Relaxed structures from a DFT study of the reaction O-H* + O-Sn(NMe2)3* → (O)2Sn(NMe2)2* + HNMe2 (later ligand exchange; following O-H* + Sn(NMe2)4 → O-Sn(NMe2)3* + HNMe2; the grafted Sn is bonded to one O of the surface) on amorphous SiO2 with 4.1 OH per nm²

They can include metastable forms and reference structures, such as a clean host or a free molecule. Learned potentials proposed many of the starting structures, and made any amorphous part.

A slab (C6H29N3O60Si29Sn), relaxed in r2SCAN+rVV10 with the first 34 atoms held:
128
Lattice="12.0481 0 0 -0.1842 12.0409 0 0 0 27.5" pbc="T T F"
H 6.495 8.504 6
H 1.397 2.37 6.221
H 5.891 4.253 6.189
H 11.44 11.547 6.235
O 0.269 11.591 6.618
O 0.771 2.226 6.933
O 8.161 3.645 7.092
H 10.633 4.226 7.212
Si 6.606 3.958 7.436
Si 6.571 8.685 7.449
Si 0.771 0.764 7.654
O 7.192 10.182 7.743
H 2.94 4.14 7.884
Si 9.444 3.98 8.027
O 5.941 2.668 8.148
O 7.549 7.546 8.092
O 5.076 8.57 8.086
O 2.237 0.405 8.21
O 6.488 5.182 8.481
O 9.145 0.083 8.704
O 11.695 0.874 8.784
O 9.067 5.368 8.81
O 3.884 10.753 8.875
O 9.703 2.679 8.951
Si 7.654 6.183 8.968
Si 7.948 10.878 9
Si 3.326 0.06 9.347
Si 10.2 1.178 9.301
Si 4.285 9.267 9.312
O 8.806 9.659 9.647
O 2.968 8.441 9.835
O 6.863 11.426 10.101
O 5.329 9.28 10.562
O 2.308 11.819 10.685
Si 3.018 4.292 9.327
O 3.02 5.888 9.46
O 4.472 1.163 9.66
Si 5.367 2.513 9.669
O 4.385 3.744 9.991
O 1.806 3.582 10.137
O 7.313 6.416 10.536
Si 2.85 7.019 10.568
O 6.527 2.616 10.812
O 10.348 1.094 10.902
Si 9.193 9.47 11.216
O 1.402 6.785 11.262
O 11.722 3.281 11.53
O 10.678 9.988 11.511
Si 1.288 3.308 11.649
O 4.128 7.031 11.582
O 8.995 7.955 11.709
Si 7.107 11.492 11.706
O 9.038 3.184 11.766
Si 10.449 2.366 11.911
Si 4.959 8.403 11.91
O 7.966 0.861 12.047
Si 7.611 2.434 12.01
Si 7.65 7.081 11.962
Si 2 0.278 12.139
O 8.17 10.354 12.102
O 1.936 1.913 12.208
O 0.329 11.774 12.373
O 6.402 7.993 12.494
O 1.694 4.572 12.617
Si 1.173 6.118 12.729
O 5.863 11.332 12.73
Si 11.408 10.579 12.827
O 3.973 9.264 12.852
O 7.935 6.05 13.169
O 11.707 6.156 13.316
O 2.756 11.627 13.274
O 10.725 1.846 13.401
O 0.205 9.321 13.398
O 7.134 2.768 13.521
O 1.964 7.182 13.688
O 10.341 11.239 13.872
Si 3.37 10.281 13.957
H 3.071 3.07 14.406
Si 1.17 8.448 14.364
Si 5.958 11.289 14.38
Si 10.341 0.714 14.498
H 8.024 10.431 14.535
Si 8.262 6.467 14.718
O 9.72 7.206 14.719
Si 11.2 6.577 14.824
O 8.786 1.002 14.855
Si 7.402 1.873 14.879
H 3.839 5.328 14.913
O 2.291 9.485 14.884
O 7.132 10.268 14.865
O 4.571 10.696 14.939
O 6.253 0.738 14.96
H 7.031 8.32 15.141
H 1.713 2.374 15.292
C 2.596 3.011 15.39
O 7.129 7.386 15.384
O 0.181 7.714 15.432
O 8.416 5.119 15.623
O 11.32 0.79 15.759
N 2.229 4.353 15.823
H 9.356 4.941 15.823
O 11.153 5.286 15.791
C 3.374 5.249 15.903
H 7.564 3.732 16.046
H 3.308 2.524 16.072
O 7.279 2.804 16.175
H 3.067 6.254 16.196
H 11.484 1.643 16.267
H 4.143 4.896 16.604
Sn 0.6 4.603 16.955
N 11.805 2.794 17.455
H 9.815 3.513 17.458
H 1.63 1.895 17.843
C 10.483 2.92 18.083
H 11.494 7.614 18.078
H 10.037 1.925 18.179
H 1.991 7.516 18.209
C 0.646 1.992 18.306
H 0.228 0.986 18.408
N 0.634 5.887 18.513
H 10.589 6.144 18.481
H 2.732 5.973 18.683
C 11.495 6.71 18.703
C 1.858 6.611 18.82
H 10.53 3.372 19.082
H 0.767 2.416 19.312
H 11.442 7.024 19.752
H 1.837 6.922 19.871

A slab (C6H29N3O60Si29Sn), relaxed in r2SCAN+rVV10 with the first 34 atoms held:
128
Lattice="12.0481 0 0 -0.1842 12.0409 0 0 0 27.5" pbc="T T F"
H 6.495 8.504 6
H 1.397 2.37 6.221
H 5.891 4.253 6.189
H 11.44 11.547 6.235
O 0.269 11.591 6.618
O 0.771 2.226 6.933
O 8.161 3.645 7.092
H 10.633 4.226 7.212
Si 6.606 3.958 7.436
Si 6.571 8.685 7.449
Si 0.771 0.764 7.654
O 7.192 10.182 7.743
H 2.94 4.14 7.884
Si 9.444 3.98 8.027
O 5.941 2.668 8.148
O 7.549 7.546 8.092
O 5.076 8.57 8.086
O 2.237 0.405 8.21
O 6.488 5.182 8.481
O 9.145 0.083 8.704
O 11.695 0.874 8.784
O 9.067 5.368 8.81
O 3.884 10.753 8.875
O 9.703 2.679 8.951
Si 7.654 6.183 8.968
Si 7.948 10.878 9
Si 3.326 0.06 9.347
Si 10.2 1.178 9.301
Si 4.285 9.267 9.312
O 8.806 9.659 9.647
O 2.968 8.441 9.835
O 6.863 11.426 10.101
O 5.329 9.28 10.562
O 2.308 11.819 10.685
Si 3.019 4.293 9.327
O 3.021 5.889 9.459
O 4.472 1.163 9.66
Si 5.367 2.512 9.669
O 4.385 3.744 9.991
O 1.805 3.585 10.138
O 7.313 6.417 10.535
Si 2.849 7.019 10.568
O 6.527 2.616 10.812
O 10.347 1.094 10.902
Si 9.194 9.47 11.216
O 1.401 6.784 11.262
O 11.722 3.282 11.529
O 10.679 9.989 11.509
Si 1.288 3.31 11.649
O 4.128 7.031 11.582
O 8.995 7.955 11.709
Si 7.107 11.492 11.706
O 9.038 3.183 11.767
Si 10.449 2.366 11.911
Si 4.958 8.403 11.911
O 7.966 0.86 12.047
Si 7.611 2.434 12.01
Si 7.651 7.081 11.962
Si 2 0.279 12.138
O 8.169 10.353 12.102
O 1.936 1.914 12.206
O 0.329 11.776 12.372
O 6.401 7.991 12.495
O 1.692 4.573 12.618
Si 1.172 6.119 12.73
O 5.864 11.331 12.73
Si 11.408 10.581 12.824
O 3.973 9.265 12.852
O 7.937 6.049 13.168
O 11.707 6.155 13.32
O 2.757 11.628 13.273
O 10.726 1.846 13.402
O 0.207 9.323 13.392
O 7.134 2.767 13.522
O 1.962 7.183 13.688
O 10.341 11.239 13.869
Si 3.371 10.283 13.957
H 3.078 3.081 14.386
Si 1.17 8.452 14.362
Si 5.959 11.288 14.381
Si 10.344 0.713 14.498
H 8.026 10.429 14.537
Si 8.264 6.464 14.717
O 9.719 7.206 14.721
Si 11.201 6.582 14.827
O 8.788 1.003 14.855
Si 7.404 1.872 14.88
H 3.827 5.357 14.886
O 2.291 9.488 14.883
O 7.132 10.265 14.865
O 4.572 10.695 14.939
O 6.256 0.736 14.96
H 7.028 8.312 15.142
H 1.748 2.369 15.299
C 2.623 3.018 15.38
O 7.127 7.379 15.385
O 0.179 7.722 15.431
O 8.42 5.114 15.62
O 11.324 0.785 15.757
N 2.246 4.355 15.819
H 9.36 4.941 15.826
O 11.161 5.295 15.801
C 3.38 5.266 15.883
H 3.354 2.544 16.05
H 7.566 3.729 16.048
O 7.279 2.802 16.176
H 3.066 6.265 16.189
H 11.497 1.637 16.263
H 4.164 4.918 16.57
Sn 0.615 4.602 16.947
N 11.822 2.791 17.445
H 9.826 3.49 17.436
H 1.651 1.902 17.84
C 10.499 2.915 18.071
H 11.62 7.66 18.118
H 10.063 1.917 18.184
C 0.666 1.995 18.301
H 2.101 7.449 18.284
H 0.253 0.987 18.406
N 0.674 5.87 18.513
H 10.644 6.22 18.453
H 2.772 5.859 18.701
C 11.569 6.737 18.712
C 1.924 6.528 18.858
H 10.542 3.384 19.063
H 0.783 2.424 19.305
H 11.508 7.017 19.77
H 1.909 6.798 19.921

A slab (C6H29N3O60Si29Sn), relaxed in r2SCAN+rVV10 with the first 34 atoms held:
128
Lattice="12.0481 0 0 -0.1842 12.0409 0 0 0 27.5" pbc="T T F"
H 6.495 8.504 6
H 1.397 2.37 6.221
H 5.891 4.253 6.189
H 11.44 11.547 6.235
O 0.269 11.591 6.618
O 0.771 2.226 6.933
O 8.161 3.645 7.092
H 10.633 4.226 7.212
Si 6.606 3.958 7.436
Si 6.571 8.685 7.449
Si 0.771 0.764 7.654
O 7.192 10.182 7.743
H 2.94 4.14 7.884
Si 9.444 3.98 8.027
O 5.941 2.668 8.148
O 7.549 7.546 8.092
O 5.076 8.57 8.086
O 2.237 0.405 8.21
O 6.488 5.182 8.481
O 9.145 0.083 8.704
O 11.695 0.874 8.784
O 9.067 5.368 8.81
O 3.884 10.753 8.875
O 9.703 2.679 8.951
Si 7.654 6.183 8.968
Si 7.948 10.878 9
Si 3.326 0.06 9.347
Si 10.2 1.178 9.301
Si 4.285 9.267 9.312
O 8.806 9.659 9.647
O 2.968 8.441 9.835
O 6.863 11.426 10.101
O 5.329 9.28 10.562
O 2.308 11.819 10.685
Si 3.015 4.294 9.328
O 3.011 5.89 9.468
O 4.471 1.164 9.66
Si 5.366 2.514 9.67
O 4.382 3.745 9.991
O 1.801 3.584 10.137
O 7.314 6.419 10.535
Si 2.847 7.022 10.576
O 6.526 2.62 10.813
O 10.349 1.096 10.902
Si 9.197 9.471 11.215
O 1.406 6.792 11.285
O 11.724 3.283 11.539
O 10.683 9.988 11.502
O 4.13 7.034 11.584
Si 1.291 3.311 11.651
O 8.997 7.957 11.71
Si 7.11 11.492 11.705
O 9.04 3.184 11.769
Si 10.45 2.365 11.914
Si 4.959 8.406 11.912
O 7.967 0.862 12.042
Si 7.611 2.435 12.01
Si 7.651 7.083 11.962
Si 2.003 0.281 12.138
O 8.175 10.357 12.101
O 1.94 1.915 12.203
O 0.33 11.78 12.371
O 6.404 7.997 12.495
O 1.703 4.57 12.62
O 5.867 11.331 12.731
Si 1.182 6.116 12.75
Si 11.419 10.574 12.816
O 3.972 9.269 12.851
O 7.935 6.048 13.165
O 2.761 11.634 13.272
O 10.724 1.837 13.403
O 11.72 6.135 13.351
O 0.229 9.318 13.37
O 7.137 2.763 13.523
O 1.97 7.175 13.716
O 10.35 11.226 13.866
Si 3.371 10.287 13.956
H 3.025 2.935 14.397
Si 1.175 8.456 14.367
Si 5.96 11.285 14.381
Si 10.34 0.698 14.492
H 8.023 10.42 14.53
Si 8.265 6.457 14.715
O 9.721 7.195 14.723
O 8.783 0.984 14.846
Si 11.209 6.59 14.847
Si 7.406 1.864 14.878
O 2.29 9.5 14.884
O 7.132 10.261 14.865
O 4.572 10.697 14.94
O 6.253 0.734 14.961
H 3.824 5.211 14.961
H 7.03 8.306 15.143
H 1.635 2.264 15.254
C 2.536 2.871 15.374
O 7.133 7.373 15.388
O 0.163 7.754 15.429
O 8.421 5.103 15.612
O 11.31 0.772 15.761
N 2.208 4.211 15.84
H 9.357 4.945 15.841
O 11.167 5.325 15.853
H 7.572 3.72 16.045
C 3.375 5.075 15.951
H 3.225 2.347 16.052
O 7.293 2.791 16.178
H 11.434 1.618 16.289
H 3.095 6.06 16.328
H 4.146 4.651 16.61
Sn 0.592 4.538 16.959
N 11.722 2.764 17.493
H 9.767 3.573 17.498
H 1.522 1.82 17.89
H 11.143 6.945 18.049
C 10.4 2.93 18.108
H 9.907 1.954 18.168
C 0.538 1.938 18.348
N 0.952 5.994 18.293
H 0.097 0.941 18.445
H 2.815 5.171 18.818
C -0.102 6.861 18.782
H 0.296 7.869 18.946
H 10.453 3.349 19.122
C 2.046 5.829 19.231
H 0.663 2.355 19.357
H 2.518 6.799 19.428
H 11.515 6.512 19.732
H 1.725 5.415 20.198

A slab (C6H29N3O60Si29Sn), relaxed in r2SCAN+rVV10 with the first 34 atoms held:
128
Lattice="12.0481 0 0 -0.1842 12.0409 0 0 0 27.5" pbc="T T F"
H 6.495 8.504 6
H 1.397 2.37 6.221
H 5.891 4.253 6.189
H 11.44 11.547 6.236
O 0.269 11.59 6.618
O 0.771 2.226 6.933
O 8.161 3.645 7.092
H 10.634 4.226 7.212
Si 6.606 3.958 7.436
Si 6.571 8.685 7.449
Si 0.771 0.764 7.654
O 7.192 10.182 7.744
H 2.94 4.14 7.884
Si 9.444 3.98 8.027
O 5.941 2.668 8.148
O 7.549 7.546 8.092
O 5.076 8.57 8.086
O 2.237 0.405 8.21
O 6.488 5.182 8.481
O 9.145 0.083 8.704
O 11.695 0.874 8.784
O 9.067 5.368 8.81
O 3.884 10.753 8.875
O 9.703 2.679 8.951
Si 7.654 6.183 8.968
Si 7.948 10.878 9
Si 3.326 0.06 9.346
Si 10.2 1.178 9.301
Si 4.285 9.267 9.312
O 8.806 9.659 9.647
O 2.968 8.441 9.835
O 6.863 11.426 10.101
O 5.329 9.28 10.562
O 2.308 11.819 10.685
Si 3.018 4.293 9.327
O 3.019 5.889 9.461
O 4.471 1.163 9.66
Si 5.367 2.513 9.67
O 4.385 3.745 9.991
O 1.805 3.583 10.138
O 7.314 6.416 10.535
Si 2.849 7.019 10.57
O 6.527 2.616 10.812
O 10.348 1.094 10.902
Si 9.194 9.47 11.216
O 1.402 6.784 11.266
O 11.723 3.282 11.531
O 10.68 9.988 11.509
O 4.129 7.031 11.582
Si 1.289 3.309 11.651
O 8.996 7.955 11.709
Si 7.108 11.492 11.706
O 9.039 3.183 11.766
Si 10.449 2.366 11.912
Si 4.959 8.403 11.911
O 7.966 0.861 12.047
Si 7.611 2.434 12.01
Si 7.651 7.081 11.962
Si 2.001 0.278 12.139
O 8.171 10.354 12.101
O 1.937 1.913 12.207
O 0.329 11.775 12.374
O 6.403 7.993 12.494
O 1.695 4.571 12.619
Si 1.174 6.118 12.734
O 5.863 11.332 12.729
Si 11.409 10.579 12.825
O 3.973 9.264 12.852
O 7.936 6.05 13.169
O 11.71 6.151 13.326
O 2.758 11.628 13.272
O 10.725 1.844 13.402
O 0.208 9.321 13.394
O 7.136 2.768 13.521
O 1.965 7.181 13.694
O 10.34 11.238 13.869
Si 3.371 10.282 13.957
H 3.064 3.048 14.405
Si 1.171 8.451 14.364
Si 5.959 11.289 14.38
Si 10.342 0.711 14.498
H 8.026 10.433 14.537
Si 8.262 6.469 14.718
O 9.72 7.206 14.72
Si 11.201 6.581 14.831
O 8.786 1.002 14.855
Si 7.403 1.873 14.879
H 3.822 5.322 14.915
O 2.292 9.488 14.884
O 7.133 10.268 14.865
O 4.572 10.696 14.939
O 6.254 0.737 14.958
H 7.033 8.323 15.138
H 1.715 2.346 15.301
C 2.597 2.985 15.393
O 7.129 7.389 15.382
O 0.179 7.722 15.433
O 8.413 5.12 15.623
O 11.32 0.783 15.758
N 2.23 4.324 15.835
H 9.352 4.946 15.831
O 11.153 5.296 15.808
C 3.37 5.226 15.909
H 7.56 3.732 16.046
H 3.315 2.499 16.069
O 7.278 2.804 16.175
H 3.062 6.225 16.222
H 11.481 1.633 16.273
H 4.149 4.867 16.596
Sn 0.597 4.587 16.955
H 9.799 3.489 17.435
N 11.793 2.782 17.456
H 1.618 1.893 17.864
C 10.468 2.916 18.075
H 11.717 7.704 18.144
H 10.027 1.92 18.193
C 0.631 1.989 18.32
H 0.216 0.982 18.426
H 10.661 6.306 18.405
H 2.176 7.365 18.379
N 0.669 5.853 18.52
C 11.602 6.769 18.709
H 2.758 5.731 18.757
C 1.94 6.435 18.918
H 10.509 3.391 19.064
H 0.742 2.422 19.323
H 11.519 7.022 19.773
H 1.913 6.672 19.988

A slab (C4H22N2O60Si29Sn), relaxed in r2SCAN+rVV10 with the first 34 atoms held:
118
Lattice="12.0481 0 0 -0.1842 12.0409 0 0 0 27.5" pbc="T T F"
H 6.495 8.504 6
H 1.397 2.37 6.221
H 5.891 4.253 6.189
H 11.44 11.547 6.236
O 0.269 11.59 6.618
O 0.771 2.226 6.933
O 8.161 3.645 7.092
H 10.634 4.226 7.212
Si 6.606 3.958 7.436
Si 6.571 8.685 7.449
Si 0.771 0.764 7.654
O 7.192 10.182 7.744
H 2.94 4.14 7.884
Si 9.444 3.98 8.027
O 5.941 2.668 8.148
O 7.549 7.546 8.092
O 5.076 8.57 8.086
O 2.237 0.405 8.21
O 6.488 5.182 8.481
O 9.145 0.083 8.704
O 11.695 0.874 8.784
O 9.067 5.368 8.81
O 3.884 10.753 8.875
O 9.703 2.679 8.951
Si 7.654 6.183 8.968
Si 7.948 10.878 9
Si 3.326 0.06 9.346
Si 10.2 1.178 9.301
Si 4.285 9.267 9.312
O 8.806 9.659 9.647
O 2.968 8.441 9.835
O 6.863 11.426 10.101
O 5.329 9.28 10.562
O 2.308 11.819 10.685
Si 3.005 4.297 9.331
O 3 5.893 9.464
O 4.471 1.165 9.66
Si 5.36 2.518 9.666
O 4.377 3.748 9.986
O 1.797 3.598 10.158
O 7.324 6.425 10.536
Si 2.848 7.022 10.579
O 6.528 2.633 10.8
O 10.347 1.095 10.902
Si 9.203 9.478 11.214
O 1.411 6.792 11.299
O 10.687 10.008 11.491
O 11.732 3.269 11.57
O 4.138 7.028 11.576
Si 1.3 3.315 11.678
O 9.005 7.966 11.72
Si 7.11 11.49 11.703
O 9.042 3.182 11.776
Si 10.45 2.356 11.923
Si 4.963 8.4 11.911
O 7.957 0.867 12.029
Si 7.607 2.44 11.995
Si 7.661 7.086 11.964
Si 2.019 0.291 12.141
O 8.187 10.367 12.105
O 1.967 1.924 12.217
O 0.338 11.806 12.367
O 6.41 7.995 12.496
O 1.699 4.575 12.651
O 5.872 11.315 12.731
Si 1.186 6.123 12.767
O 3.97 9.259 12.847
Si 11.444 10.582 12.798
O 7.95 6.04 13.158
O 0.275 9.326 13.308
O 2.777 11.632 13.264
O 10.698 1.812 13.411
O 11.725 6.145 13.377
O 7.111 2.757 13.506
O 1.972 7.177 13.738
O 10.393 11.207 13.886
Si 3.375 10.283 13.952
Si 1.181 8.476 14.355
Si 5.957 11.264 14.38
Si 10.304 0.671 14.49
H 8.018 10.395 14.497
Si 8.266 6.406 14.719
O 8.728 0.926 14.793
Si 7.375 1.831 14.838
O 9.715 7.159 14.772
Si 11.233 6.613 14.876
O 2.288 9.516 14.884
O 7.14 10.255 14.871
O 4.579 10.664 14.94
O 6.214 0.72 14.954
H 7.046 8.268 15.157
O 7.147 7.337 15.407
O 0.135 7.835 15.413
O 8.391 5.033 15.576
O 11.161 0.826 15.836
H 7.427 3.729 15.889
O 11.333 5.391 15.922
O 7.318 2.785 16.136
H 10.889 1.624 16.367
Sn 9.811 4.727 16.963
H 0.403 3.546 17.392
N 10.45 2.86 17.503
H 8.864 7.83 17.667
H 10.613 7.525 17.806
H 8.568 2.057 18.015
C 11.805 2.997 18.078
H 0.174 1.994 18.206
C 9.646 7.366 18.285
C 9.572 2.129 18.429
H 9.971 1.117 18.547
N 9.418 5.942 18.532
H 7.275 6.101 18.557
H 11.802 3.498 19.054
C 8.114 5.713 19.152
H 9.664 7.885 19.25
H 7.95 4.646 19.325
H 9.531 2.593 19.423
H 8.092 6.215 20.126

A slab (C4H22N2O60Si29Sn), relaxed in r2SCAN+rVV10 with the first 34 atoms held:
118
Lattice="12.0481 0 0 -0.1842 12.0409 0 0 0 27.5" pbc="T T F"
H 6.495 8.504 6
H 1.397 2.37 6.221
H 5.891 4.253 6.189
H 11.44 11.547 6.236
O 0.269 11.59 6.618
O 0.771 2.226 6.933
O 8.161 3.645 7.092
H 10.634 4.226 7.212
Si 6.606 3.958 7.436
Si 6.571 8.685 7.449
Si 0.771 0.764 7.654
O 7.192 10.182 7.744
H 2.94 4.14 7.884
Si 9.444 3.98 8.027
O 5.941 2.668 8.148
O 7.549 7.546 8.092
O 5.076 8.57 8.086
O 2.237 0.405 8.21
O 6.488 5.182 8.481
O 9.145 0.083 8.704
O 11.695 0.874 8.784
O 9.067 5.368 8.81
O 3.884 10.753 8.875
O 9.703 2.679 8.951
Si 7.654 6.183 8.968
Si 7.948 10.878 9
Si 3.326 0.06 9.346
Si 10.2 1.178 9.301
Si 4.285 9.267 9.312
O 8.806 9.659 9.647
O 2.968 8.441 9.835
O 6.863 11.426 10.101
O 5.329 9.28 10.562
O 2.308 11.819 10.685
Si 3.03 4.284 9.318
O 3.04 5.881 9.433
O 4.468 1.164 9.658
Si 5.362 2.511 9.662
O 4.395 3.749 9.991
O 1.828 3.538 10.11
O 7.327 6.411 10.539
Si 2.853 7.007 10.542
O 6.525 2.611 10.791
O 10.35 1.105 10.901
O 1.387 6.753 11.188
Si 9.159 9.501 11.237
O 11.746 3.285 11.492
Si 1.314 3.281 11.627
O 4.122 7.02 11.566
O 10.606 10.07 11.607
O 9.031 3.217 11.681
O 9.009 7.971 11.688
Si 7.072 11.515 11.714
Si 10.442 2.413 11.86
Si 4.969 8.38 11.908
O 7.966 0.876 12.044
Si 7.622 2.453 11.97
Si 7.69 7.074 11.962
Si 1.98 0.248 12.139
O 8.088 10.339 12.112
O 1.933 1.887 12.22
O 0.305 11.772 12.389
O 6.402 7.932 12.507
O 1.753 4.55 12.566
Si 1.157 6.074 12.646
O 5.807 11.419 12.728
O 4.017 9.223 12.897
Si 11.361 10.627 12.924
O 8.053 6.047 13.151
O 11.69 6.014 13.218
O 2.706 11.543 13.258
O 10.651 1.956 13.378
O 7.158 2.838 13.473
O 0.085 9.335 13.522
O 1.891 7.163 13.618
Si 3.322 10.215 13.974
O 10.389 11.377 14.007
Si 1.059 8.358 14.382
Si 5.861 11.416 14.383
Si 10.316 0.875 14.536
H 3.055 2.845 14.66
Si 8.408 6.489 14.689
Si 7.382 1.965 14.847
H 7.67 8.71 14.78
O 6.172 0.883 14.936
O 8.726 1.029 14.857
Si 11.457 6.057 14.858
O 8.403 8.082 14.872
O 2.238 9.382 14.87
O 7.073 10.465 14.913
O 4.499 10.755 14.939
H 7.959 10.846 14.868
O 9.871 5.984 15.126
O 0.083 7.49 15.37
O 0.129 4.798 15.529
H 2.323 0.61 15.607
H 2.636 4.309 15.569
H 6.45 5.895 15.604
C 2.929 3.265 15.668
O 7.382 5.678 15.687
O 11.239 1.262 15.781
H 7.403 3.919 15.96
O 7.368 2.955 16.106
H 3.904 3.219 16.17
Sn 0.016 3.002 16.402
N 1.958 2.531 16.467
C 2.289 1.118 16.58
H 3.279 1.02 17.039
H 1.568 0.595 17.21
H 9.673 5.003 17.906
H 9.029 2.532 18.026
N 11.007 3.34 18.063
H 11.391 5.413 18.08
H 10.334 1.352 18.227
C 10.618 4.705 18.382
C 10.012 2.361 18.481
H 10.49 4.792 19.466
H 9.901 2.419 19.57

A slab (C4H22N2O60Si29Sn), relaxed in r2SCAN+rVV10 with the first 34 atoms held:
118
Lattice="12.0481 0 0 -0.1842 12.0409 0 0 0 27.5" pbc="T T F"
H 6.495 8.504 6
H 1.397 2.37 6.221
H 5.891 4.253 6.189
H 11.44 11.547 6.236
O 0.269 11.59 6.618
O 0.771 2.226 6.933
O 8.161 3.645 7.092
H 10.634 4.226 7.212
Si 6.606 3.958 7.436
Si 6.571 8.685 7.449
Si 0.771 0.764 7.654
O 7.192 10.182 7.744
H 2.94 4.14 7.884
Si 9.444 3.98 8.027
O 5.941 2.668 8.148
O 7.549 7.546 8.092
O 5.076 8.57 8.086
O 2.237 0.405 8.21
O 6.488 5.182 8.481
O 9.145 0.083 8.704
O 11.695 0.874 8.784
O 9.067 5.368 8.81
O 3.884 10.753 8.875
O 9.703 2.679 8.951
Si 7.654 6.183 8.968
Si 7.948 10.878 9
Si 3.326 0.06 9.346
Si 10.2 1.178 9.301
Si 4.285 9.267 9.312
O 8.806 9.659 9.647
O 2.968 8.441 9.835
O 6.863 11.426 10.101
O 5.329 9.28 10.562
O 2.308 11.819 10.685
Si 3.006 4.298 9.331
O 3.007 5.894 9.459
O 4.471 1.164 9.66
Si 5.359 2.518 9.665
O 4.376 3.747 9.987
O 1.798 3.601 10.158
O 7.33 6.419 10.539
Si 2.849 7.021 10.574
O 6.528 2.633 10.797
O 10.345 1.093 10.902
Si 9.201 9.479 11.216
O 1.41 6.791 11.286
O 10.684 10.009 11.495
O 11.729 3.267 11.564
O 4.137 7.027 11.575
Si 1.297 3.315 11.677
O 9.004 7.966 11.722
Si 7.108 11.491 11.703
O 9.041 3.184 11.771
Si 10.448 2.356 11.921
Si 4.963 8.399 11.91
O 7.955 0.868 12.03
Si 7.607 2.441 11.992
Si 7.663 7.083 11.968
Si 2.016 0.291 12.14
O 8.183 10.367 12.105
O 1.965 1.924 12.216
O 0.334 11.806 12.366
O 6.409 7.991 12.493
O 1.687 4.578 12.65
O 5.868 11.319 12.728
Si 1.176 6.127 12.755
O 3.971 9.258 12.847
Si 11.44 10.585 12.803
O 7.954 6.046 13.173
O 11.71 6.168 13.349
O 0.268 9.329 13.32
O 2.772 11.627 13.264
O 10.693 1.817 13.411
O 7.112 2.765 13.502
O 1.967 7.177 13.727
O 10.39 11.214 13.889
Si 3.372 10.28 13.952
Si 1.177 8.471 14.356
Si 5.95 11.274 14.377
Si 10.299 0.678 14.493
H 8.021 10.43 14.522
Si 8.25 6.439 14.733
O 8.721 0.927 14.79
Si 7.372 1.838 14.832
O 9.714 7.161 14.796
O 6.205 0.732 14.946
Si 11.232 6.605 14.862
O 2.289 9.508 14.884
O 7.137 10.27 14.871
O 4.576 10.669 14.939
H 7.049 8.327 15.126
O 7.132 7.395 15.381
O 0.139 7.817 15.414
O 8.336 5.084 15.633
O 11.151 0.837 15.84
H 7.398 3.741 15.89
O 11.333 5.347 15.862
O 7.319 2.793 16.129
H 10.875 1.637 16.37
Sn 9.801 4.748 16.944
H 0.387 3.565 17.388
N 10.434 2.876 17.486
H 8.552 2.076 17.999
H 8.158 7.544 17.989
C 11.783 3.024 18.073
H 0.154 2.024 18.221
H 7.37 5.988 18.265
H 10.647 7.705 18.276
C 9.549 2.169 18.425
N 9.462 5.934 18.543
H 9.954 1.164 18.58
C 8.183 6.634 18.601
H 11.529 6.273 18.828
C 10.579 6.805 18.903
H 11.767 3.531 19.047
H 9.487 2.669 19.399
H 7.982 6.915 19.641
H 10.458 7.127 19.943
